Relaxed structures: R-3m CsICl2(11-20) on Cmce P(010)

2 cells of CsICl2(11-20) on 6 of P(010), with [1-102] along [001]; the film is strained by +0.8% and −0.5% in the plane and +0.0% along its normal. The learned potential PET-MAD placed the film on the substrate, for up to three pairs of terminations. DFT then relaxed up to 6 Å on each side of the interface, with the rest of the substrate held and the rest of the film rigid, and the same atoms of each slab alone.

The interface (24 Cl, 12 Cs, 12 I and 120 P atoms), relaxed in r2SCAN+rVV10:
168
Lattice="0 8.9673 0 -9.8614 -4.4837 0 0 0 56" pbc="T T F"
P -8.226 -2.591 6.66
P -6.582 0.436 6.654
P -3.295 0.436 6.654
P -0.008 0.436 6.654
P -8.226 1.893 6.66
P -4.939 1.893 6.66
P -1.651 1.893 6.66
P -6.582 4.92 6.654
P -3.295 4.92 6.654
P -0.008 4.92 6.654
P -4.939 6.376 6.66
P -1.651 6.376 6.66
P -6.583 -0.346 8.746
P -3.296 -0.346 8.746
P -6.583 4.137 8.746
P -3.296 4.137 8.746
P -0.009 4.137 8.746
P -0.009 8.621 8.746
P -8.225 -1.809 8.75
P -4.938 -1.809 8.75
P -8.225 2.674 8.75
P -4.938 2.674 8.75
P -1.651 2.674 8.75
P -1.651 7.158 8.75
P -6.574 -2.629 11.966
P -8.218 0.387 11.966
P -4.931 0.387 11.966
P -1.644 0.387 11.966
P -6.574 1.855 11.966
P -3.287 1.855 11.966
P 0 1.855 11.966
P -8.218 4.871 11.966
P -4.931 4.871 11.966
P -1.644 4.871 11.966
P -3.287 6.339 11.966
P 0 6.339 11.966
P -6.574 -1.855 14.077
P -8.218 -0.387 14.077
P -4.931 -0.387 14.077
P -1.644 -0.387 14.077
P -6.574 2.629 14.077
P -3.287 2.629 14.077
P 0 2.629 14.077
P -8.218 4.097 14.077
P -4.931 4.097 14.077
P -1.644 4.097 14.077
P -3.287 7.112 14.077
P 0 7.112 14.077
P -8.218 -2.629 17.295
P -6.574 0.387 17.295
P -3.287 0.387 17.295
P 0 0.387 17.295
P -8.218 1.855 17.295
P -4.931 1.855 17.295
P -1.644 1.855 17.295
P -6.574 4.871 17.295
P -3.287 4.871 17.295
P 0 4.871 17.295
P -4.931 6.339 17.295
P -1.644 6.339 17.295
P -8.218 -1.855 19.406
P -4.931 -1.855 19.406
P -6.574 -0.387 19.406
P -3.287 -0.387 19.406
P -8.218 2.629 19.406
P -4.931 2.629 19.406
P -1.644 2.629 19.406
P -6.574 4.097 19.406
P -3.287 4.097 19.406
P 0 4.097 19.406
P -1.644 7.112 19.406
P 0 8.58 19.406
P -6.574 -2.629 22.625
P -8.218 0.387 22.625
P -4.931 0.387 22.625
P -1.644 0.387 22.625
P -6.574 1.855 22.625
P -3.287 1.855 22.625
P 0 1.855 22.625
P -8.218 4.871 22.625
P -4.931 4.871 22.625
P -1.644 4.871 22.625
P -3.287 6.339 22.625
P 0 6.339 22.625
P -6.574 -1.855 24.736
P -8.218 -0.387 24.736
P -4.931 -0.387 24.736
P -1.644 -0.387 24.736
P -6.574 2.629 24.736
P -3.287 2.629 24.736
P 0 2.629 24.736
P -8.218 4.097 24.736
P -4.931 4.097 24.736
P -1.644 4.097 24.736
P -3.287 7.112 24.736
P 0 7.112 24.736
P -6.574 0.345 27.942
P -3.291 0.365 27.945
P -8.222 1.817 27.944
P -4.939 1.834 27.944
P -1.643 1.834 27.941
P -0.009 4.829 27.942
P -8.218 -2.655 27.981
P 0.001 0.357 27.974
P -6.576 4.839 27.981
P -3.293 4.833 27.984
P -4.935 6.309 27.979
P -1.652 6.307 27.97
P -8.223 -1.873 30.087
P -4.933 -1.858 30.08
P -6.585 -0.395 30.067
P -3.291 -0.385 30.069
P -8.221 2.565 30.068
P -4.928 2.572 30.068
P -1.642 2.586 30.054
P -6.579 4.039 30.081
P -3.292 4.05 30.089
P -9.854 4.055 30.087
P -0.011 4.075 30.055
P -1.658 7.091 30.083
Cl -6.726 -1.277 33.504
Cl -1.805 0.973 33.511
I -5.785 1.107 33.478
Cl -9.765 1.243 33.511
I -0.855 3.35 33.532
Cl -4.844 3.491 33.504
Cs -8.255 4.514 33.653
Cs -3.314 6.669 33.656
Cs -8.248 -0.007 36.605
Cs -3.33 2.219 36.605
Cl -9.7 -3.279 36.674
Cl -4.763 -1.039 36.664
Cl -6.816 3.251 36.663
Cl -1.879 5.49 36.674
I -5.79 5.59 36.668
I -0.859 7.832 36.673
Cl -6.81 -1.233 39.756
Cl -1.879 1.009 39.756
I -5.789 1.105 39.754
Cl -9.699 1.204 39.754
I -0.858 3.347 39.754
Cl -4.768 3.446 39.754
Cs -8.254 4.468 39.754
Cs -3.324 6.71 39.754
Cl -9.699 -3.28 42.872
Cl -4.768 -1.038 42.872
Cs -8.254 -0.016 42.872
Cs -3.324 2.226 42.872
Cl -6.81 3.251 42.874
Cl -1.879 5.493 42.874
I -5.789 5.589 42.872
I -0.858 7.831 42.872
Cl -6.797 -1.238 45.976
Cl -1.866 1.004 45.976
I -5.788 1.109 45.978
Cl -9.71 1.218 45.98
I -0.857 3.35 45.978
Cl -4.779 3.46 45.98
Cs -8.26 4.469 46.072
Cs -3.329 6.711 46.072
Cs -8.245 -0.007 48.953
Cs -3.314 2.235 48.953
Cl -9.816 -3.209 49.259
Cl -4.886 -0.967 49.259
Cl -6.678 3.2 49.255
Cl -1.748 5.441 49.255
I -5.786 5.598 49.3
I -0.855 7.84 49.3

The strained slab of R-3m CsICl2(11-20) alone (24 Cl, 12 Cs and 12 I atoms), relaxed in r2SCAN+rVV10:
48
Lattice="0 8.9673 0 -9.8614 -4.4837 0 0 0 30.24" pbc="T T F"
I -5.802 1.118 7.128
I -0.87 3.35 7.129
Cl -6.699 -1.281 7.185
Cl -1.768 0.952 7.177
Cl -9.823 1.265 7.17
Cl -4.892 3.517 7.165
Cs -8.254 4.47 7.478
Cs -3.323 6.714 7.48
Cl -9.73 -3.27 10.449
Cl -4.797 -1.024 10.449
Cs -8.261 -0.02 10.362
Cs -3.33 2.221 10.362
Cl -6.803 3.241 10.455
Cl -1.871 5.478 10.456
I -5.8 5.59 10.456
I -0.869 7.828 10.456
Cl -6.82 -1.237 13.568
Cl -1.889 1.005 13.568
I -5.799 1.101 13.566
Cl -9.709 1.2 13.566
I -0.869 3.343 13.566
Cl -4.779 3.442 13.566
Cs -8.264 4.463 13.566
Cs -3.334 6.705 13.566
Cl -9.709 -3.284 16.683
Cl -4.779 -1.042 16.683
Cs -8.264 -0.02 16.683
Cs -3.334 2.222 16.683
Cl -6.82 3.247 16.686
Cl -1.889 5.489 16.686
I -5.799 5.585 16.683
I -0.869 7.827 16.683
Cl -6.807 -1.242 19.787
Cl -1.876 0.999 19.787
I -5.798 1.104 19.789
Cl -9.72 1.214 19.792
I -0.867 3.346 19.789
Cl -4.789 3.456 19.792
Cs -8.27 4.465 19.884
Cs -3.339 6.707 19.884
Cs -8.255 -0.011 22.765
Cs -3.324 2.231 22.765
Cl -9.826 -3.213 23.07
Cl -4.896 -0.971 23.07
Cl -6.689 3.195 23.067
Cl -1.758 5.437 23.067
I -5.796 5.594 23.112
I -0.865 7.835 23.112
